Relaxed structures: Fm-3m Mg2Si(110) on I-42d CuInS2(110)

3 cells of Mg2Si(110) on 2 of CuInS2(110), with [1-1-2] along [1-10]; the film is strained by +1.4% and +0.4% in the plane and −0.3% along its normal. The learned potential PET-MAD placed the film on the substrate, for up to three pairs of terminations. DFT then relaxed up to 6 Å on each side of the interface, with the rest of the substrate held and the rest of the film rigid, and the same atoms of each slab alone.

The interface (24 Cu, 24 In, 60 Mg, 48 S and 30 Si atoms), relaxed in r2SCAN+rVV10:
186
Lattice="4.4591 6.3681 0 -9.0945 6.3681 0 0 0 57.6" pbc="T T F"
S 1.046 3.769 7.022
S -1.272 10.137 7.022
S -1.075 0.843 7.145
S -3.393 7.211 7.145
Cu -0.854 2.984 7.822
In -5.427 5.997 7.754
In 1.35 5.997 7.754
Cu -3.172 9.352 7.822
Cu -4.719 3.312 9.004
Cu 2.058 3.312 9.004
S -2.435 3.916 9.091
S -4.753 10.284 9.091
In -9.027 6.399 9.171
In -2.251 6.399 9.171
S -6.765 7.344 9.311
S 0.012 7.344 9.311
S -5.639 4.064 10.996
S 1.138 4.064 10.996
In -1.183 3.179 11.105
Cu -5.688 6.367 11.105
Cu 1.089 6.367 11.105
In -3.501 9.547 11.105
S -3.504 7.072 11.23
S 3.273 7.072 11.23
S -6.908 7.072 12.942
S -0.131 7.072 12.942
Cu 0 0 13.055
In -4.547 3.184 13.055
In 2.229 3.184 13.055
Cu -2.318 6.368 13.055
S -2.231 4.072 13.168
S -4.549 10.441 13.168
S -1.072 0.888 14.886
S -3.39 7.256 14.886
Cu -1.159 3.184 14.998
In -5.706 6.368 14.998
In 1.071 6.368 14.998
Cu -3.477 9.552 14.998
S 1.028 3.888 15.111
S -1.29 10.256 15.111
S -2.36 3.888 16.829
S -4.678 10.256 16.829
In 0 0 16.942
Cu -4.547 3.184 16.942
Cu 2.23 3.184 16.942
In -2.318 6.368 16.942
S -6.778 7.256 17.055
S -0.001 7.257 17.055
S -5.619 4.072 18.773
S 1.157 4.073 18.773
In -1.159 3.184 18.886
Cu -5.706 6.368 18.886
Cu 1.071 6.368 18.886
In -3.477 9.552 18.886
S -3.519 7.072 18.998
S 3.257 7.072 18.998
S -6.908 7.072 20.716
S -0.131 7.072 20.716
Cu 0 0 20.829
In -4.547 3.184 20.829
In 2.23 3.184 20.829
Cu -2.318 6.368 20.829
S -2.231 4.072 20.942
S -4.549 10.441 20.942
S -1.072 0.888 22.66
S -3.39 7.256 22.66
Cu -1.159 3.184 22.773
In -5.706 6.368 22.773
In 1.071 6.368 22.773
Cu -3.477 9.552 22.773
S 1.028 3.888 22.885
S -1.29 10.256 22.885
S -2.407 3.915 24.562
S -4.659 10.239 24.598
In -2.317 6.404 24.738
Cu -6.822 9.534 24.685
Cu -0.091 9.509 24.679
In -4.619 12.708 24.704
S -6.773 7.264 24.844
S 0.017 7.25 24.854
S -5.632 4.065 26.45
In -1.083 3.18 26.494
S 1.177 4.08 26.453
Cu -5.681 6.322 26.625
Cu 1.084 6.348 26.702
In -3.497 9.607 26.708
S -3.529 7.105 26.816
S 3.297 7.073 26.785
Cu -8.893 6.496 28.504
S -0.009 7.168 28.549
S -4.79 10.465 28.644
In -4.626 3.511 28.712
S -2.028 3.853 28.708
Cu -2.343 7.001 28.737
S -6.646 7.038 28.76
In 1.371 3.675 28.987
Mg -5.327 8.648 30.319
Mg -1.248 2.193 30.438
Mg -1.26 5.392 30.625
Mg -5.677 5.452 30.611
Mg 3.299 5.455 30.607
Si 0.998 6.987 30.608
Si -8.065 7.052 30.645
Si -3.429 6.945 30.779
Mg -1.335 8.506 30.912
Mg 1.137 2.282 32.737
Si -5.755 10.195 32.745
Si -1.196 3.754 32.784
Mg 0.99 5.336 32.787
Mg 1 8.66 32.803
Mg -3.489 11.741 32.794
Mg -3.446 5.4 32.898
Mg -3.521 8.583 32.902
Si -1.261 10.233 32.916
Mg -1.161 2.208 35.007
Mg -1.214 5.4 35.03
Mg 3.309 5.419 34.993
Si -8.003 7.016 35.003
Si 1.03 6.991 34.977
Mg -5.775 8.601 35.03
Mg -5.746 5.436 35.075
Si -3.492 7.005 35.087
Mg -1.244 8.591 35.059
Mg 1.071 2.228 37.26
Si -1.2 3.82 37.259
Mg -3.472 5.408 37.26
Mg 1.046 5.408 37.26
Mg -3.506 8.597 37.26
Mg 1.012 8.597 37.26
Si -5.777 10.188 37.259
Si -1.259 10.188 37.259
Mg -3.53 11.776 37.26
Mg -1.183 2.224 39.487
Mg -5.735 5.412 39.487
Mg -1.217 5.412 39.487
Mg 3.301 5.412 39.487
Si -8.006 7.004 39.487
Si -3.489 7.004 39.487
Si 1.029 7.004 39.487
Mg -5.76 8.592 39.487
Mg -1.242 8.592 39.487
Mg 1.071 2.228 41.715
Si -1.2 3.82 41.715
Mg -3.472 5.408 41.715
Mg 1.046 5.408 41.715
Mg -3.506 8.597 41.715
Mg 1.012 8.597 41.715
Si -5.777 10.188 41.715
Si -1.259 10.188 41.715
Mg -3.53 11.776 41.715
Mg -1.183 2.224 43.943
Mg -5.735 5.412 43.942
Mg -1.217 5.412 43.942
Mg 3.301 5.412 43.942
Si -8.006 7.004 43.942
Si -3.489 7.004 43.942
Si 1.029 7.004 43.942
Mg -5.76 8.592 43.943
Mg -1.242 8.592 43.943
Mg 1.071 2.228 46.17
Si -1.2 3.82 46.17
Mg -3.472 5.408 46.17
Mg 1.046 5.408 46.17
Mg -3.506 8.597 46.17
Mg 1.012 8.597 46.17
Si -5.777 10.188 46.17
Si -1.259 10.188 46.17
Mg -3.53 11.776 46.17
Mg -1.187 2.247 48.411
Mg -5.735 5.388 48.412
Mg -1.217 5.388 48.412
Mg 3.301 5.388 48.412
Si -8.007 7.004 48.437
Si -3.489 7.004 48.437
Si 1.029 7.004 48.437
Mg -5.764 8.615 48.411
Mg -1.246 8.615 48.411
Mg 1.062 2.362 50.515
Mg -3.469 5.27 50.516
Mg 1.048 5.27 50.516
Mg -3.515 8.73 50.515
Mg 1.003 8.73 50.515
Mg -3.528 11.638 50.516
Si -1.206 3.815 50.634
Si -5.782 10.183 50.634
Si -1.264 10.183 50.634

The strained slab of Fm-3m Mg2Si(110) alone (60 Mg and 30 Si atoms), relaxed in r2SCAN+rVV10:
90
Lattice="4.4591 6.3681 0 -9.0945 6.3681 0 0 0 33.6" pbc="T T F"
Si -8.002 6.995 6.761
Si -3.485 6.995 6.761
Si 1.033 6.995 6.761
Mg -1.173 2.077 6.874
Mg -5.738 5.544 6.873
Mg -1.22 5.544 6.873
Mg 3.298 5.544 6.873
Mg -5.749 8.445 6.874
Mg -1.232 8.445 6.875
Mg 1.077 2.196 8.994
Si -1.197 3.811 8.953
Mg -3.47 5.427 8.994
Mg 1.048 5.427 8.994
Mg -3.5 8.564 8.995
Mg 1.018 8.564 8.995
Si -5.773 10.179 8.953
Si -1.255 10.179 8.953
Mg -3.529 11.795 8.994
Mg -1.178 2.207 11.223
Mg -5.735 5.416 11.223
Mg -1.217 5.416 11.223
Mg 3.3 5.416 11.222
Si -8.004 6.995 11.243
Si -3.486 6.995 11.243
Si 1.032 6.995 11.243
Mg -5.755 8.575 11.223
Mg -1.237 8.575 11.223
Mg 1.072 2.22 13.448
Si -1.199 3.812 13.448
Mg -3.47 5.4 13.448
Mg 1.047 5.4 13.448
Mg -3.504 8.588 13.448
Mg 1.013 8.588 13.448
Si -5.776 10.18 13.448
Si -1.258 10.18 13.448
Mg -3.529 11.768 13.448
Mg -1.182 2.216 15.676
Mg -5.734 5.404 15.676
Mg -1.216 5.404 15.676
Mg 3.302 5.404 15.676
Si -8.005 6.996 15.676
Si -3.487 6.996 15.676
Si 1.03 6.996 15.676
Mg -5.759 8.584 15.676
Mg -1.241 8.584 15.676
Mg 1.072 2.22 17.904
Si -1.199 3.812 17.903
Mg -3.47 5.4 17.904
Mg 1.047 5.4 17.904
Mg -3.504 8.588 17.904
Mg 1.013 8.588 17.904
Si -5.776 10.18 17.903
Si -1.258 10.18 17.903
Mg -3.529 11.768 17.904
Mg -1.182 2.216 20.131
Mg -5.734 5.404 20.131
Mg -1.216 5.404 20.131
Mg 3.302 5.404 20.131
Si -8.005 6.996 20.131
Si -3.487 6.996 20.131
Si 1.03 6.996 20.131
Mg -5.759 8.584 20.131
Mg -1.241 8.584 20.131
Mg 1.072 2.22 22.359
Si -1.199 3.812 22.359
Mg -3.47 5.4 22.359
Mg 1.047 5.4 22.359
Mg -3.504 8.588 22.359
Mg 1.013 8.588 22.359
Si -5.776 10.18 22.359
Si -1.258 10.18 22.359
Mg -3.529 11.768 22.359
Mg -1.186 2.239 24.599
Mg -5.733 5.38 24.6
Mg -1.216 5.38 24.6
Mg 3.302 5.38 24.6
Si -8.006 6.996 24.625
Si -3.488 6.996 24.625
Si 1.03 6.996 24.625
Mg -5.763 8.607 24.599
Mg -1.245 8.607 24.599
Mg 1.063 2.354 26.704
Mg -3.468 5.262 26.704
Mg 1.05 5.262 26.704
Mg -3.514 8.722 26.704
Mg 1.004 8.722 26.704
Mg -3.527 11.63 26.704
Si -1.204 3.807 26.823
Si -5.781 10.175 26.823
Si -1.263 10.175 26.823
